Relaxed structures from a DFT study of Ta(HBr)(NH2)Br2 adsorbed on N-terminated ε-TaN(10-11)

They can include metastable forms and reference structures, such as a clean host or a free molecule. Learned potentials proposed many of the starting structures, and made any amorphous part.

A slab (Br3H3N49Ta49), relaxed in rev-vdW-DF2 with the first 56 atoms held:
104
Lattice="10.7408 0 0 0 10.4199 0 0 0 27.5" pbc="T T F"
N 3.712 1.023 6
N 9.083 3.628 6
N 3.712 6.233 6
N 9.083 8.838 6
Ta 5.541 0 6.553
Ta 0.17 2.605 6.553
Ta 5.541 5.21 6.553
Ta 0.17 7.815 6.553
Ta 2.224 0 6.961
N 7.594 0.559 6.961
Ta 7.594 2.605 6.961
N 2.224 3.164 6.961
Ta 2.224 5.21 6.961
N 7.594 5.769 6.961
Ta 7.594 7.815 6.961
N 2.224 8.374 6.961
Ta 9.648 0 7.369
Ta 4.277 2.605 7.369
Ta 9.648 5.21 7.369
Ta 4.277 7.815 7.369
N 0.735 1.023 7.922
N 6.106 3.628 7.922
N 0.735 6.233 7.922
N 6.106 8.838 7.922
N 5.292 1.023 8.447
N 10.662 3.628 8.447
N 5.292 6.233 8.447
N 10.662 8.838 8.447
Ta 7.12 0 9
Ta 1.75 2.605 9
Ta 7.12 5.21 9
Ta 1.75 7.815 9
Ta 3.803 0 9.408
N 9.174 0.559 9.408
Ta 9.174 2.605 9.408
N 3.803 3.164 9.408
Ta 3.803 5.21 9.408
N 9.174 5.769 9.408
Ta 9.174 7.815 9.408
N 3.803 8.374 9.408
Ta 0.486 0 9.816
Ta 5.857 2.605 9.816
Ta 0.486 5.21 9.816
Ta 5.857 7.815 9.816
N 2.315 1.023 10.369
N 7.685 3.628 10.369
N 2.315 6.233 10.369
N 7.685 8.838 10.369
N 6.872 1.023 10.894
N 1.501 3.628 10.894
N 6.872 6.233 10.894
N 1.501 8.838 10.894
Ta 8.7 0 11.447
Ta 3.33 2.605 11.447
Ta 8.7 5.21 11.447
Ta 3.33 7.815 11.447
Ta 0.03 2.579 11.849
N 0.007 5.761 11.847
N 0.017 0.538 11.859
N 5.383 3.157 11.857
Ta 5.396 5.203 11.864
Ta 0.007 7.808 11.858
N 5.379 8.375 11.864
Ta 5.397 10.412 11.859
Ta 2.069 0.002 12.264
Ta 7.444 2.604 12.263
Ta 2.062 5.208 12.265
Ta 7.429 7.808 12.284
N 3.901 1.02 12.793
N 9.289 3.611 12.784
N 3.892 6.243 12.796
N 9.248 8.838 12.794
N 8.43 1.01 13.302
N 3.053 3.611 13.339
N 8.44 6.175 13.38
N 3.023 8.819 13.385
Ta 4.967 2.623 13.936
Ta 10.375 5.161 13.901
Ta 4.911 7.828 13.912
Ta 10.34 10.393 13.935
Ta 6.898 0.079 14.276
N 1.619 0.574 14.32
Ta 1.522 2.587 14.269
N 7.042 3.173 14.323
Ta 6.848 5.186 14.268
N 1.625 5.77 14.332
Ta 1.465 7.784 14.267
N 6.962 8.452 14.344
Ta 3.671 0.076 14.623
Ta 9.109 2.596 14.589
Ta 3.728 5.244 14.587
Ta 9.019 7.775 14.666
N 5.384 1.015 15.148
N 0.009 3.556 15.157
N 10.738 8.756 15.156
N 5.363 6.192 15.352
N 4.597 8.85 15.953
Ta 6.645 7.502 16.188
H 5.107 9.544 16.524
H 3.927 8.356 16.553
Br 8.805 6.142 16.87
Br 7.473 9.61 17.687
H 6.411 8.302 18.725
Br 5.599 6.966 18.789

A slab (Br3H3N49Ta49), relaxed in rev-vdW-DF2 with the first 56 atoms held:
104
Lattice="10.7408 0 0 0 10.4199 0 0 0 27.5" pbc="T T F"
N 3.712 1.023 6
N 9.083 3.628 6
N 3.712 6.233 6
N 9.083 8.838 6
Ta 5.541 0 6.553
Ta 0.17 2.605 6.553
Ta 5.541 5.21 6.553
Ta 0.17 7.815 6.553
Ta 2.224 0 6.961
N 7.594 0.559 6.961
Ta 7.594 2.605 6.961
N 2.224 3.164 6.961
Ta 2.224 5.21 6.961
N 7.594 5.769 6.961
Ta 7.594 7.815 6.961
N 2.224 8.374 6.961
Ta 9.648 0 7.369
Ta 4.277 2.605 7.369
Ta 9.648 5.21 7.369
Ta 4.277 7.815 7.369
N 0.735 1.023 7.922
N 6.106 3.628 7.922
N 0.735 6.233 7.922
N 6.106 8.838 7.922
N 5.292 1.023 8.447
N 10.662 3.628 8.447
N 5.292 6.233 8.447
N 10.662 8.838 8.447
Ta 7.12 0 9
Ta 1.75 2.605 9
Ta 7.12 5.21 9
Ta 1.75 7.815 9
Ta 3.803 0 9.408
N 9.174 0.559 9.408
Ta 9.174 2.605 9.408
N 3.803 3.164 9.408
Ta 3.803 5.21 9.408
N 9.174 5.769 9.408
Ta 9.174 7.815 9.408
N 3.803 8.374 9.408
Ta 0.486 0 9.816
Ta 5.857 2.605 9.816
Ta 0.486 5.21 9.816
Ta 5.857 7.815 9.816
N 2.315 1.023 10.369
N 7.685 3.628 10.369
N 2.315 6.233 10.369
N 7.685 8.838 10.369
N 6.872 1.023 10.894
N 1.501 3.628 10.894
N 6.872 6.233 10.894
N 1.501 8.838 10.894
Ta 8.7 0 11.447
Ta 3.33 2.605 11.447
Ta 8.7 5.21 11.447
Ta 3.33 7.815 11.447
Ta 5.387 5.204 11.837
N 0.018 5.777 11.818
N 0.012 0.555 11.859
Ta 0.017 2.6 11.866
N 5.383 3.166 11.858
Ta 0.014 7.808 11.855
N 5.388 8.369 11.855
Ta 5.391 10.409 11.853
Ta 2.071 0.006 12.263
Ta 7.439 2.599 12.266
Ta 2.071 5.197 12.26
Ta 7.45 7.818 12.284
N 3.901 1.024 12.787
N 9.261 3.634 12.789
N 3.914 6.229 12.791
N 9.267 8.829 12.825
N 3.026 3.584 13.349
N 8.394 6.198 13.331
N 3.05 8.82 13.336
N 8.42 0.975 13.371
Ta 4.965 2.634 13.921
Ta 10.331 5.24 13.871
Ta 5.003 7.817 13.942
Ta 10.38 10.406 13.925
Ta 1.512 7.793 14.244
Ta 6.839 0.001 14.265
N 1.636 0.639 14.311
Ta 1.437 2.651 14.307
N 6.989 3.153 14.289
N 1.635 5.781 14.289
N 7.005 8.421 14.319
Ta 6.976 5.163 14.484
Ta 3.721 0.045 14.589
Ta 9.049 2.636 14.632
Ta 3.737 5.252 14.599
Ta 9.088 7.732 14.694
N 0.046 8.771 15.121
N 5.348 0.989 15.166
N 5.333 6.22 15.179
N 10.7 3.717 15.305
Ta 9.304 4.898 16.466
N 7.189 4.797 16.647
H 6.763 3.903 16.916
H 6.715 5.548 17.158
Br 8.881 2.336 17.318
Br 8.833 7.41 17.34
Br 0.92 5.356 17.786
H 0.673 6.755 18.169

A slab (Br3H3N49Ta49), relaxed in rev-vdW-DF2 with the first 56 atoms held:
104
Lattice="10.7408 0 0 0 10.4199 0 0 0 27.5" pbc="T T F"
N 3.712 1.023 6
N 9.083 3.628 6
N 3.712 6.233 6
N 9.083 8.838 6
Ta 5.541 0 6.553
Ta 0.17 2.605 6.553
Ta 5.541 5.21 6.553
Ta 0.17 7.815 6.553
Ta 2.224 0 6.961
N 7.594 0.559 6.961
Ta 7.594 2.605 6.961
N 2.224 3.164 6.961
Ta 2.224 5.21 6.961
N 7.594 5.769 6.961
Ta 7.594 7.815 6.961
N 2.224 8.374 6.961
Ta 9.648 0 7.369
Ta 4.277 2.605 7.369
Ta 9.648 5.21 7.369
Ta 4.277 7.815 7.369
N 0.735 1.023 7.922
N 6.106 3.628 7.922
N 0.735 6.233 7.922
N 6.106 8.838 7.922
N 5.292 1.023 8.447
N 10.662 3.628 8.447
N 5.292 6.233 8.447
N 10.662 8.838 8.447
Ta 7.12 0 9
Ta 1.75 2.605 9
Ta 7.12 5.21 9
Ta 1.75 7.815 9
Ta 3.803 0 9.408
N 9.174 0.559 9.408
Ta 9.174 2.605 9.408
N 3.803 3.164 9.408
Ta 3.803 5.21 9.408
N 9.174 5.769 9.408
Ta 9.174 7.815 9.408
N 3.803 8.374 9.408
Ta 0.486 0 9.816
Ta 5.857 2.605 9.816
Ta 0.486 5.21 9.816
Ta 5.857 7.815 9.816
N 2.315 1.023 10.369
N 7.685 3.628 10.369
N 2.315 6.233 10.369
N 7.685 8.838 10.369
N 6.872 1.023 10.894
N 1.501 3.628 10.894
N 6.872 6.233 10.894
N 1.501 8.838 10.894
Ta 8.7 0 11.447
Ta 3.33 2.605 11.447
Ta 8.7 5.21 11.447
Ta 3.33 7.815 11.447
Ta 5.387 5.204 11.837
N 0.018 5.777 11.818
N 0.012 0.555 11.859
Ta 0.017 2.6 11.866
N 5.383 3.166 11.858
Ta 0.014 7.808 11.855
N 5.388 8.369 11.855
Ta 5.391 10.409 11.853
Ta 2.071 0.006 12.263
Ta 7.439 2.598 12.266
Ta 2.071 5.197 12.26
Ta 7.45 7.818 12.284
N 3.901 1.024 12.787
N 9.261 3.634 12.789
N 3.914 6.229 12.791
N 9.267 8.829 12.825
N 3.026 3.584 13.349
N 8.394 6.198 13.331
N 3.05 8.82 13.336
N 8.419 0.975 13.371
Ta 4.965 2.634 13.921
Ta 10.331 5.24 13.871
Ta 5.003 7.817 13.942
Ta 10.379 10.406 13.925
Ta 1.512 7.793 14.245
Ta 6.839 0.001 14.265
N 1.636 0.639 14.311
Ta 1.438 2.651 14.307
N 6.989 3.153 14.289
N 1.635 5.781 14.289
N 7.005 8.421 14.318
Ta 6.977 5.163 14.485
Ta 3.72 0.045 14.589
Ta 9.049 2.636 14.631
Ta 3.737 5.252 14.6
Ta 9.088 7.733 14.694
N 0.046 8.772 15.121
N 5.348 0.989 15.166
N 5.333 6.22 15.179
N 10.701 3.716 15.304
Ta 9.304 4.895 16.466
N 7.189 4.794 16.648
H 6.764 3.899 16.915
H 6.714 5.543 17.161
Br 8.885 2.333 17.319
Br 8.833 7.407 17.341
Br 0.922 5.352 17.78
H 0.679 6.751 18.165

A slab (Br3H3N49Ta49), relaxed in rev-vdW-DF2 with the first 56 atoms held:
104
Lattice="10.7408 0 0 0 10.4199 0 0 0 27.5" pbc="T T F"
N 3.712 1.023 6
N 9.083 3.628 6
N 3.712 6.233 6
N 9.083 8.838 6
Ta 5.541 0 6.553
Ta 0.17 2.605 6.553
Ta 5.541 5.21 6.553
Ta 0.17 7.815 6.553
Ta 2.224 0 6.961
N 7.594 0.559 6.961
Ta 7.594 2.605 6.961
N 2.224 3.164 6.961
Ta 2.224 5.21 6.961
N 7.594 5.769 6.961
Ta 7.594 7.815 6.961
N 2.224 8.374 6.961
Ta 9.648 0 7.369
Ta 4.277 2.605 7.369
Ta 9.648 5.21 7.369
Ta 4.277 7.815 7.369
N 0.735 1.023 7.922
N 6.106 3.628 7.922
N 0.735 6.233 7.922
N 6.106 8.838 7.922
N 5.292 1.023 8.447
N 10.662 3.628 8.447
N 5.292 6.233 8.447
N 10.662 8.838 8.447
Ta 7.12 0 9
Ta 1.75 2.605 9
Ta 7.12 5.21 9
Ta 1.75 7.815 9
Ta 3.803 0 9.408
N 9.174 0.559 9.408
Ta 9.174 2.605 9.408
N 3.803 3.164 9.408
Ta 3.803 5.21 9.408
N 9.174 5.769 9.408
Ta 9.174 7.815 9.408
N 3.803 8.374 9.408
Ta 0.486 0 9.816
Ta 5.857 2.605 9.816
Ta 0.486 5.21 9.816
Ta 5.857 7.815 9.816
N 2.315 1.023 10.369
N 7.685 3.628 10.369
N 2.315 6.233 10.369
N 7.685 8.838 10.369
N 6.872 1.023 10.894
N 1.501 3.628 10.894
N 6.872 6.233 10.894
N 1.501 8.838 10.894
Ta 8.7 0 11.447
Ta 3.33 2.605 11.447
Ta 8.7 5.21 11.447
Ta 3.33 7.815 11.447
Ta 0.03 2.579 11.849
N 0.007 5.761 11.847
N 0.017 0.538 11.859
N 5.383 3.157 11.858
Ta 5.396 5.203 11.864
Ta 0.007 7.808 11.858
N 5.379 8.375 11.864
Ta 5.396 10.412 11.858
Ta 2.07 0.002 12.264
Ta 7.444 2.605 12.263
Ta 2.062 5.208 12.265
Ta 7.428 7.808 12.284
N 3.901 1.02 12.793
N 9.289 3.612 12.784
N 3.893 6.243 12.796
N 9.248 8.838 12.794
N 8.431 1.011 13.301
N 3.053 3.61 13.339
N 8.44 6.175 13.382
N 3.022 8.819 13.384
Ta 4.968 2.623 13.937
Ta 10.374 5.161 13.9
Ta 4.911 7.829 13.913
Ta 10.339 10.393 13.936
Ta 6.897 0.08 14.273
N 1.619 0.574 14.32
Ta 1.522 2.587 14.269
N 7.043 3.171 14.325
Ta 6.849 5.185 14.269
N 1.624 5.77 14.332
Ta 1.465 7.784 14.268
N 6.96 8.454 14.343
Ta 3.671 0.075 14.623
Ta 9.109 2.595 14.589
Ta 3.728 5.243 14.587
Ta 9.018 7.777 14.665
N 5.385 1.014 15.149
N 0.009 3.556 15.157
N 10.737 8.755 15.156
N 5.362 6.193 15.349
N 4.602 8.849 15.955
Ta 6.641 7.503 16.188
H 5.109 9.549 16.523
H 3.934 8.356 16.559
Br 8.791 6.114 16.846
Br 7.469 9.581 17.731
H 6.408 8.278 18.724
Br 5.584 6.937 18.771

A slab (Br3H3N49Ta49), relaxed in rev-vdW-DF2 with the first 56 atoms held:
104
Lattice="10.7408 0 0 0 10.4199 0 0 0 27.5" pbc="T T F"
N 3.712 1.023 6
N 9.083 3.628 6
N 3.712 6.233 6
N 9.083 8.838 6
Ta 5.541 0 6.553
Ta 0.17 2.605 6.553
Ta 5.541 5.21 6.553
Ta 0.17 7.815 6.553
Ta 2.224 0 6.961
N 7.594 0.559 6.961
Ta 7.594 2.605 6.961
N 2.224 3.164 6.961
Ta 2.224 5.21 6.961
N 7.594 5.769 6.961
Ta 7.594 7.815 6.961
N 2.224 8.374 6.961
Ta 9.648 0 7.369
Ta 4.277 2.605 7.369
Ta 9.648 5.21 7.369
Ta 4.277 7.815 7.369
N 0.735 1.023 7.922
N 6.106 3.628 7.922
N 0.735 6.233 7.922
N 6.106 8.838 7.922
N 5.292 1.023 8.447
N 10.662 3.628 8.447
N 5.292 6.233 8.447
N 10.662 8.838 8.447
Ta 7.12 0 9
Ta 1.75 2.605 9
Ta 7.12 5.21 9
Ta 1.75 7.815 9
Ta 3.803 0 9.408
N 9.174 0.559 9.408
Ta 9.174 2.605 9.408
N 3.803 3.164 9.408
Ta 3.803 5.21 9.408
N 9.174 5.769 9.408
Ta 9.174 7.815 9.408
N 3.803 8.374 9.408
Ta 0.486 0 9.816
Ta 5.857 2.605 9.816
Ta 0.486 5.21 9.816
Ta 5.857 7.815 9.816
N 2.315 1.023 10.369
N 7.685 3.628 10.369
N 2.315 6.233 10.369
N 7.685 8.838 10.369
N 6.872 1.023 10.894
N 1.501 3.628 10.894
N 6.872 6.233 10.894
N 1.501 8.838 10.894
Ta 8.7 0 11.447
Ta 3.33 2.605 11.447
Ta 8.7 5.21 11.447
Ta 3.33 7.815 11.447
N 5.38 3.157 11.849
N 0.022 5.779 11.824
Ta 5.392 10.401 11.842
N 0.015 0.556 11.857
Ta 0.024 2.596 11.858
Ta 5.389 5.202 11.859
Ta 0.01 7.814 11.858
N 5.389 8.362 11.861
Ta 2.073 -0.001 12.264
Ta 7.429 2.602 12.267
Ta 2.079 5.196 12.274
Ta 7.448 7.824 12.274
N 3.91 1.012 12.788
N 9.257 3.622 12.78
N 3.895 6.226 12.801
N 9.261 8.849 12.814
N 8.419 1.012 13.345
N 3.056 3.583 13.349
N 3.039 8.811 13.33
N 8.417 6.209 13.367
Ta 10.346 0.018 13.932
Ta 4.983 2.597 13.923
Ta 10.307 5.234 13.851
Ta 4.987 7.803 13.944
Ta 6.859 0.005 14.256
N 1.647 0.584 14.324
Ta 1.522 2.592 14.295
N 7.001 3.17 14.349
Ta 6.844 5.19 14.3
N 1.609 5.78 14.317
Ta 1.484 7.825 14.26
N 6.976 8.433 14.265
Ta 3.723 0.025 14.595
Ta 9.088 2.654 14.583
Ta 3.696 5.151 14.698
Ta 9.086 7.791 14.692
N 5.364 6.2 15.136
N 0.012 8.813 15.14
N 5.367 0.965 15.164
N 10.73 3.653 15.284
Ta 1.046 5.013 16.252
N 3.145 5.284 16.767
Br 8.084 6.737 16.805
H 3.461 6.153 17.212
H 3.499 4.497 17.32
Br 0.991 7.551 17.812
Br 0.538 3.976 18.5
H 1.089 6.8 19.058
